Relaxed structures from a DFT study of Cr on Ga's site at the As core of the 90° Shockley partial in GaAs (F-43m)

They can include metastable forms and reference structures, such as a clean host or a free molecule. Learned potentials proposed many of the starting structures, and made any amorphous part.

The defect in the dipole's cell (As288CrGa287, charge -1, net moment 4 μB), relaxed in r2SCAN:
576
Lattice="19.6274 -19.6999 0.0151 21.968 19.6999 -0.0305 0 0 16.0337" pbc="T T T"
As 20.429 -16.824 0.014
Ga 22.721 -15.994 0.012
As 15.68 -13.529 0.015
As 22.625 -13.536 0.007
Ga 18.002 -12.708 0.014
As 10.981 -10.247 0.026
As 17.972 -10.248 0.008
Ga 20.293 -9.432 0.003
As 20.329 -6.974 0.002
Ga 8.596 -6.112 0.02
As 36.259 -3.794 0.008
As 8.504 -3.656 0.018
Ga 3.81 -2.862 0.017
Ga 18.191 -2.87 -0.003
As 18.531 -0.426 -0.003
Ga 1.101 0.416 0.026
As 35.444 2.83 0.016
As 21.143 2.869 -0.006
Ga 16.643 3.748 -0.004
Ga 23.475 3.707 -0.005
Ga 37.754 3.711 -0.004
As 30.598 6.118 0.042
As 16.713 6.182 0
As 23.584 6.162 -0.002
Ga 19.006 6.989 -0.005
Ga 25.913 6.979 0.006
Ga 32.939 6.963 0.007
As 19.026 9.435 -0.001
As 25.949 9.44 0.001
Ga 14.43 10.22 0.011
Ga 21.321 10.265 -0.006
Ga 28.274 10.265 0.015
As 14.401 12.658 0.039
As 21.283 12.72 -0.01
As 28.248 12.729 -0.003
Ga 16.688 13.466 -0.01
Ga 23.583 13.546 -0.01
As 23.475 16.001 -0.018
Ga 18.867 16.799 -0.007
As 3.444 -0.412 0.081
Ga 7.907 0.403 0.057
Ga 30.583 3.634 0.103
Ga 31.921 -3.024 0.175
Ga 13.887 0.619 0.267
As 32.441 -0.625 0.75
Ga 11.643 0.613 1.299
As 34.734 -0.615 1.758
Ga 12.179 -6.047 1.944
As 12.24 -3.565 1.851
Ga 24.311 0.426 1.94
As 10.969 2.935 1.891
Ga 8.706 7.017 1.939
As 16.979 -16.816 2.02
Ga 19.284 -15.985 2.021
As 19.17 -13.532 2.015
As 26.047 -13.502 1.985
Ga 14.47 -12.744 2.021
Ga 21.477 -12.713 2.009
As 14.467 -10.26 2.012
As 21.443 -10.258 2.005
As 28.31 -10.252 1.98
Ga 30.619 -9.496 1.987
Ga 9.818 -9.385 2.035
Ga 16.802 -9.432 2.015
Ga 23.745 -9.43 2.001
As 30.609 -7.07 1.987
As 16.842 -6.964 2.017
As 23.775 -6.978 1.998
As 9.829 -6.893 2.02
Ga 19.18 -6.152 2.008
Ga 26.082 -6.17 1.988
As 5.027 -3.666 2.029
As 19.307 -3.693 2.012
As 26.175 -3.714 1.985
Ga 35.112 -3.04 2.014
Ga 21.646 -2.86 1.995
Ga 28.484 -2.931 1.983
Ga 14.683 -2.808 1.976
As 28.788 -0.468 1.954
As 21.96 -0.41 1.987
Ga 17.5 0.407 2.028
Ga 39.262 0.429 1.979
As 4.237 2.875 2
As 17.719 2.863 1.998
As 24.635 2.874 1.991
Ga 34.15 3.572 2.02
Ga 20.021 3.696 2.001
Ga 27.008 3.679 2.008
Ga 6.492 3.757 1.959
Ga 13.212 3.825 1.962
As 27.086 6.148 2.009
As 34.1 6.075 2.003
As 13.27 6.243 1.991
As 20.131 6.15 1.999
Ga 15.575 6.986 2
Ga 22.438 6.987 2.002
As 15.582 9.421 2.01
As 22.475 9.445 2
As 29.463 9.438 2.021
Ga 17.873 10.238 2.004
Ga 24.788 10.274 2.003
As 17.836 12.684 2.003
As 24.764 12.735 1.997
Ga 20.118 13.523 1.997
Ga 27.081 13.573 2.004
As 20.019 15.977 1.995
Ga 22.292 16.818 1.989
As 21.953 19.274 1.991
Ga 32.898 -6.297 2.094
Ga 7.346 -2.788 2.065
As 15.208 -0.399 2.057
Ga 4.646 0.426 2.067
Ga 29.435 6.951 2.052
As 32.857 -3.868 2.228
As 7.03 -0.335 2.202
As 31.704 2.774 2.151
Ga 31.037 0.391 2.468
As 11.752 -0.358 3.63
Ga 11.191 -2.747 3.912
As 38.069 -0.432 3.927
Ga 27.647 0.401 3.911
Ga 35.679 0.406 3.899
Ga 9.858 3.804 3.921
As 9.847 6.235 3.936
As 20.438 -16.823 4.023
Ga 22.73 -15.993 4.023
As 15.674 -13.544 4.02
As 22.619 -13.543 4.014
Ga 17.997 -12.719 4.017
Ga 24.911 -12.719 4.004
As 10.981 -10.261 4.032
As 17.972 -10.26 4.013
As 24.868 -10.273 4.003
Ga 27.164 -9.474 3.99
Ga 13.304 -9.387 4.008
Ga 20.292 -9.441 4.009
As 20.33 -6.984 4.006
As 27.163 -7.041 3.995
As 13.324 -6.897 3.984
Ga 29.474 -6.328 3.995
Ga 22.644 -6.153 4
Ga 15.681 -6.109 4.019
Ga 8.674 -5.997 4.03
As 29.459 -3.913 3.983
As 36.241 -3.773 4.037
As 22.763 -3.698 3.995
As 15.776 -3.642 4.027
As 8.7 -3.489 4.033
Ga 3.789 -2.874 4.023
Ga 18.158 -2.85 4.012
Ga 25.081 -2.876 3.987
As 3.441 -0.42 4.02
As 25.344 -0.421 3.974
Ga 1.122 0.421 4
Ga 14.051 0.398 4.043
Ga 20.866 0.42 4.024
As 28.147 2.829 4.032
As 14.284 2.871 3.95
As 21.154 2.871 4.003
As 35.41 2.853 4.01
As 7.573 3 3.988
Ga 16.582 3.677 3.994
Ga 23.487 3.704 3.998
Ga 37.747 3.696 3.987
As 16.685 6.129 3.998
As 23.597 6.167 4.003
Ga 32.94 6.943 4.017
Ga 12.138 7.021 3.995
Ga 18.983 6.956 4.001
Ga 25.926 6.994 4.008
As 12.13 9.447 3.997
As 19.016 9.407 4
As 25.97 9.463 4.005
Ga 14.442 10.19 4.024
Ga 21.311 10.249 4.003
Ga 28.301 10.306 4.017
As 21.278 12.704 3.998
As 28.308 12.79 4.004
Ga 16.691 13.477 4.014
Ga 23.576 13.534 3.998
As 23.464 15.988 3.993
Ga 18.852 16.816 3.987
As 18.518 -0.408 4.074
As 30.596 6.097 4.083
As 14.426 12.617 4.057
Ga 31.671 -3.045 4.229
Ga 30.569 3.606 4.15
Ga 8.068 0.611 4.289
As 31.148 -0.642 4.787
Ga 10.307 0.601 5.325
As 28.844 -0.624 5.774
As 34.761 -0.493 5.949
Ga 39.242 0.415 5.939
As 10.939 2.924 5.902
As 16.955 -16.827 6.025
Ga 19.267 -15.998 6.025
As 19.159 -13.542 6.024
As 26.044 -13.502 6.022
Ga 14.504 -12.706 6.025
Ga 21.468 -12.724 6.02
As 21.432 -10.268 6.016
As 28.31 -10.259 5.995
As 14.483 -10.237 6.009
Ga 30.613 -9.481 6.02
Ga 9.818 -9.391 6.035
Ga 16.815 -9.425 6.016
Ga 23.734 -9.443 6.006
As 30.603 -7.053 6.025
As 16.854 -6.965 6.008
As 23.757 -6.994 6.007
As 9.828 -6.899 6.032
Ga 19.188 -6.154 6.009
Ga 26.064 -6.203 6.004
Ga 12.175 -6.05 6.008
As 26.127 -3.757 6.001
As 5.002 -3.696 6.019
As 19.311 -3.699 6.002
As 12.228 -3.563 6.005
Ga 28.431 -3.034 5.979
Ga 35.076 -2.958 6.024
Ga 21.646 -2.865 5.998
Ga 7.307 -2.807 6.016
As 21.986 -0.418 6.015
Ga 24.307 0.437 6
As 4.233 2.878 6.015
As 17.695 2.863 6.008
As 24.621 2.884 6.01
Ga 13.23 3.713 5.965
Ga 20.013 3.686 6.003
Ga 26.978 3.701 6.008
Ga 6.498 3.758 6.018
As 20.123 6.144 6.007
As 34.151 6.145 6.021
As 13.256 6.161 5.983
As 27.077 6.163 6.019
Ga 15.56 6.942 6.003
Ga 8.71 7.004 5.958
Ga 22.434 6.976 6.006
As 15.585 9.376 6.014
As 22.47 9.434 6.007
As 29.458 9.451 6.029
Ga 17.873 10.213 6.004
Ga 24.784 10.26 6.009
As 17.849 12.657 6
As 24.753 12.719 6.003
Ga 20.122 13.525 5.999
Ga 27.067 13.55 6.001
As 20.012 15.984 5.992
Ga 22.29 16.826 5.994
As 21.971 19.285 5.971
Ga 32.903 -6.299 6.069
Ga 14.64 -2.779 6.054
As 6.748 -0.399 6.095
Ga 4.467 0.415 6.058
Ga 17.32 0.418 6.069
Ga 34.228 3.677 6.055
Ga 29.423 6.971 6.059
As 32.863 -3.867 6.152
As 14.926 -0.329 6.194
As 31.903 2.808 6.172
Ga 32.529 0.414 6.512
As 10.197 -0.385 7.635
Ga 10.815 -2.772 7.913
As 25.505 -0.421 7.94
Ga 27.906 0.42 7.916
Ga 35.911 0.368 7.91
Ga 9.872 3.772 7.922
As 20.428 -16.826 8.031
Ga 22.72 -15.996 8.028
As 15.676 -13.537 8.033
As 22.623 -13.539 8.024
Ga 17.998 -12.713 8.031
Ga 24.905 -12.678 8.014
As 10.98 -10.252 8.043
As 17.968 -10.252 8.025
As 24.879 -10.235 8.012
Ga 13.314 -9.415 8.017
Ga 20.289 -9.436 8.021
Ga 27.184 -9.434 7.999
As 20.324 -6.977 8.019
As 27.204 -6.989 8.009
As 13.354 -6.942 7.991
Ga 22.642 -6.153 8.013
Ga 29.511 -6.197 8.028
Ga 8.596 -6.112 8.037
Ga 15.704 -6.139 8.016
As 36.238 -3.808 8.002
As 8.504 -3.656 8.036
As 15.83 -3.683 8.009
As 22.75 -3.693 8.005
As 29.558 -3.742 8.021
Ga 3.81 -2.863 8.035
Ga 18.19 -2.869 8.013
Ga 25.067 -2.863 7.993
As 18.53 -0.425 8.013
As 38.217 -0.443 7.976
Ga 1.1 0.415 8.044
Ga 20.85 0.42 7.997
As 35.438 2.813 8.039
As 7.628 2.88 7.998
As 21.142 2.869 8.011
As 28.185 2.861 7.99
As 14.358 3.001 8.003
Ga 16.642 3.748 8.013
Ga 23.474 3.707 8.012
Ga 37.748 3.703 8.015
As 9.84 6.205 7.957
As 16.711 6.182 8.017
As 23.583 6.163 8.016
Ga 12.137 6.98 7.986
Ga 19.004 6.988 8.012
Ga 25.912 6.979 8.023
Ga 32.937 6.957 8.026
As 12.133 9.408 7.995
As 19.025 9.434 8.016
As 25.948 9.44 8.019
Ga 14.442 10.169 8.014
Ga 21.32 10.264 8.011
Ga 28.273 10.264 8.032
As 14.43 12.591 8.03
As 21.282 12.718 8.008
As 28.247 12.729 8.014
Ga 16.697 13.452 7.995
Ga 23.583 13.545 8.007
As 23.475 16 8
Ga 18.851 16.791 7.998
As 3.444 -0.413 8.098
Ga 7.907 0.4 8.074
Ga 30.591 3.608 8.125
As 30.602 6.099 8.059
Ga 31.892 -3.078 8.244
Ga 13.886 0.619 8.284
As 32.406 -0.671 8.801
Ga 11.642 0.611 9.318
As 34.713 -0.663 9.781
As 12.241 -3.565 9.868
Ga 24.318 0.424 9.946
As 10.969 2.933 9.909
As 16.978 -16.82 10.037
Ga 19.282 -15.987 10.037
As 19.169 -13.534 10.031
As 26.045 -13.505 10.002
Ga 14.469 -12.746 10.039
Ga 21.475 -12.715 10.026
As 14.466 -10.262 10.029
As 21.44 -10.261 10.022
As 28.305 -10.259 9.998
Ga 30.611 -9.502 10.01
Ga 16.801 -9.433 10.032
Ga 23.742 -9.433 10.019
As 30.613 -7.082 10.013
As 16.84 -6.965 10.034
As 23.768 -6.983 10.015
As 9.829 -6.893 10.036
Ga 19.178 -6.153 10.025
Ga 26.073 -6.172 10.01
Ga 12.179 -6.047 9.961
As 5.026 -3.666 10.047
As 19.304 -3.693 10.029
As 26.134 -3.72 9.992
Ga 35.082 -3.101 10.024
Ga 21.642 -2.86 10.013
Ga 28.432 -2.938 10.014
Ga 14.685 -2.807 9.994
As 28.778 -0.481 9.982
As 21.964 -0.411 9.997
Ga 17.5 0.409 10.045
Ga 39.26 0.424 10
As 4.236 2.873 10.017
As 17.717 2.866 10.018
As 24.638 2.872 10.005
Ga 34.143 3.565 10.042
Ga 20.02 3.697 10.018
Ga 27.012 3.673 10.022
Ga 6.49 3.755 9.976
Ga 13.211 3.822 9.982
As 27.088 6.144 10.021
As 34.1 6.071 10.02
As 13.27 6.24 10.013
As 20.129 6.152 10.018
Ga 8.703 7.012 9.957
Ga 15.576 6.983 10.023
Ga 22.436 6.987 10.02
As 15.582 9.415 10.035
As 22.473 9.445 10.018
As 29.464 9.435 10.035
Ga 17.87 10.239 10.021
Ga 24.786 10.274 10.021
As 17.832 12.684 10.021
As 24.762 12.734 10.015
Ga 20.114 13.522 10.013
Ga 27.079 13.573 10.021
As 20.006 15.975 10.005
Ga 22.283 16.817 10.002
As 21.951 19.273 10.009
Ga 9.818 -9.385 10.05
Ga 32.927 -6.376 10.066
Ga 7.345 -2.788 10.082
As 15.209 -0.398 10.074
Ga 4.646 0.425 10.084
Ga 29.438 6.947 10.065
As 32.863 -3.995 10.222
As 7.03 -0.335 10.22
As 31.71 2.739 10.175
Ga 31.024 0.348 10.583
As 11.753 -0.358 11.648
As 29.546 -3.815 11.945
Ga 11.192 -2.747 11.929
As 38.064 -0.435 11.944
Ga 27.62 0.413 11.922
Ga 35.669 0.393 11.914
Ga 9.857 3.805 11.938
As 20.44 -16.821 12.039
Ga 22.732 -15.99 12.04
As 15.674 -13.546 12.037
As 22.623 -13.538 12.031
Ga 17.997 -12.72 12.033
Ga 24.915 -12.71 12.021
As 10.982 -10.257 12.047
As 17.971 -10.26 12.03
As 24.878 -10.262 12.019
Ga 13.306 -9.384 12.024
Ga 20.291 -9.442 12.026
Ga 27.175 -9.45 12.006
As 20.328 -6.984 12.024
As 27.19 -7.014 12.008
As 13.324 -6.895 12
Ga 22.642 -6.154 12.018
Ga 29.494 -6.229 11.997
Ga 15.682 -6.107 12.036
Ga 8.674 -5.997 12.046
As 22.757 -3.699 12.015
As 15.778 -3.641 12.045
As 8.7 -3.489 12.05
Ga 3.784 -2.875 12.039
Ga 25.075 -2.883 12.01
Ga 18.161 -2.85 12.031
As 3.441 -0.42 12.037
As 25.327 -0.425 11.986
Ga 1.123 0.422 12.016
Ga 20.87 0.419 12.037
As 28.152 2.834 12.047
As 35.41 2.847 12.024
As 14.284 2.871 11.97
As 21.156 2.87 12.018
As 7.573 3.001 12.005
Ga 16.581 3.681 12.015
Ga 23.489 3.702 12.013
Ga 37.745 3.693 12.002
As 16.683 6.135 12.024
As 9.847 6.236 11.954
As 23.597 6.165 12.018
Ga 32.941 6.949 12.031
Ga 12.137 7.024 12.014
Ga 18.981 6.96 12.02
Ga 25.927 6.991 12.022
As 12.13 9.449 12.017
As 19.012 9.412 12.021
As 25.97 9.461 12.02
Ga 21.307 10.251 12.022
Ga 28.301 10.305 12.03
As 21.272 12.706 12.018
As 28.307 12.79 12.019
Ga 16.683 13.48 12.034
Ga 23.571 13.534 12.016
As 23.457 15.988 12.007
Ga 18.844 16.812 12
As 36.236 -3.773 12.059
Cr 31.782 -2.849 12.117
As 18.521 -0.407 12.089
Ga 14.052 0.398 12.061
As 30.598 6.1 12.095
Ga 14.442 10.198 12.052
As 14.421 12.619 12.083
Ga 30.581 3.611 12.161
Ga 8.068 0.612 12.306
As 31.049 -0.639 12.946
Ga 10.307 0.602 13.342
As 28.749 -0.587 13.833
Ga 28.457 -3.02 13.948
As 10.94 2.925 13.919
As 16.956 -16.825 14.04
Ga 19.268 -15.997 14.041
As 19.161 -13.54 14.041
As 26.048 -13.496 14.039
Ga 14.511 -12.695 14.04
Ga 21.47 -12.722 14.036
As 21.434 -10.266 14.032
As 14.487 -10.228 14.025
As 28.317 -10.245 14.009
Ga 16.819 -9.421 14.032
Ga 23.737 -9.44 14.021
Ga 30.615 -9.446 14.029
As 16.856 -6.962 14.026
As 23.762 -6.992 14.022
As 30.615 -7.015 14.021
As 9.829 -6.898 14.048
Ga 19.19 -6.152 14.027
Ga 26.069 -6.198 14.012
Ga 12.176 -6.049 14.025
As 26.148 -3.758 14.015
As 5 -3.696 14.034
As 19.316 -3.698 14.022
As 12.228 -3.562 14.022
Ga 21.652 -2.866 14.022
Ga 7.306 -2.807 14.032
As 34.745 -0.486 13.964
As 21.982 -0.418 14.033
Ga 24.3 0.436 14.016
Ga 39.244 0.416 13.951
As 4.234 2.881 14.032
As 17.697 2.862 14.025
As 24.622 2.882 14.026
Ga 13.231 3.716 13.983
Ga 20.015 3.685 14.019
Ga 26.979 3.702 14.023
Ga 6.499 3.763 14.034
As 20.125 6.145 14.023
As 13.257 6.165 14.001
As 27.078 6.164 14.034
As 34.159 6.165 14.034
Ga 8.713 7.015 13.973
Ga 15.556 6.957 14.03
Ga 22.436 6.976 14.021
As 15.577 9.396 14.049
As 22.47 9.434 14.023
As 29.458 9.454 14.043
Ga 17.869 10.221 14.026
Ga 24.784 10.26 14.024
As 17.84 12.665 14.025
As 24.752 12.719 14.018
Ga 20.114 13.529 14.02
Ga 27.067 13.55 14.017
As 20.008 15.987 14.009
Ga 22.287 16.826 14.009
As 21.973 19.286 13.987
Ga 9.818 -9.389 14.051
Ga 32.906 -6.216 14.084
As 32.87 -3.791 14.125
Ga 35.087 -2.96 14.066
Ga 14.64 -2.779 14.071
As 6.748 -0.398 14.112
Ga 4.468 0.417 14.074
Ga 17.323 0.418 14.085
Ga 34.241 3.703 14.066
Ga 29.422 6.976 14.07
As 14.929 -0.33 14.212
As 31.915 2.861 14.192
Ga 32.516 0.474 14.518
As 10.197 -0.385 15.652
Ga 10.814 -2.771 15.929
Ga 27.859 0.435 15.94
Ga 35.919 0.39 15.899
Ga 9.873 3.778 15.938
Ga 24.908 -12.673 16.03
As 24.884 -10.23 16.028
Ga 13.315 -9.412 16.034
Ga 27.19 -9.426 16.013
As 27.213 -6.979 16.02
As 13.355 -6.94 16.008
Ga 22.648 -6.151 16.028
Ga 29.519 -6.176 16.025
Ga 15.704 -6.138 16.033
As 15.831 -3.682 16.027
As 22.77 -3.691 16.027
As 29.587 -3.719 16.014
Ga 25.094 -2.866 16.011
As 25.481 -0.417 15.971
As 38.221 -0.437 15.989
Ga 20.851 0.42 16.016
As 7.63 2.884 16.014
As 28.179 2.871 16.015
As 14.359 3.001 16.02
As 9.842 6.212 15.972
Ga 12.139 6.993 15.999
As 12.133 9.425 16.003
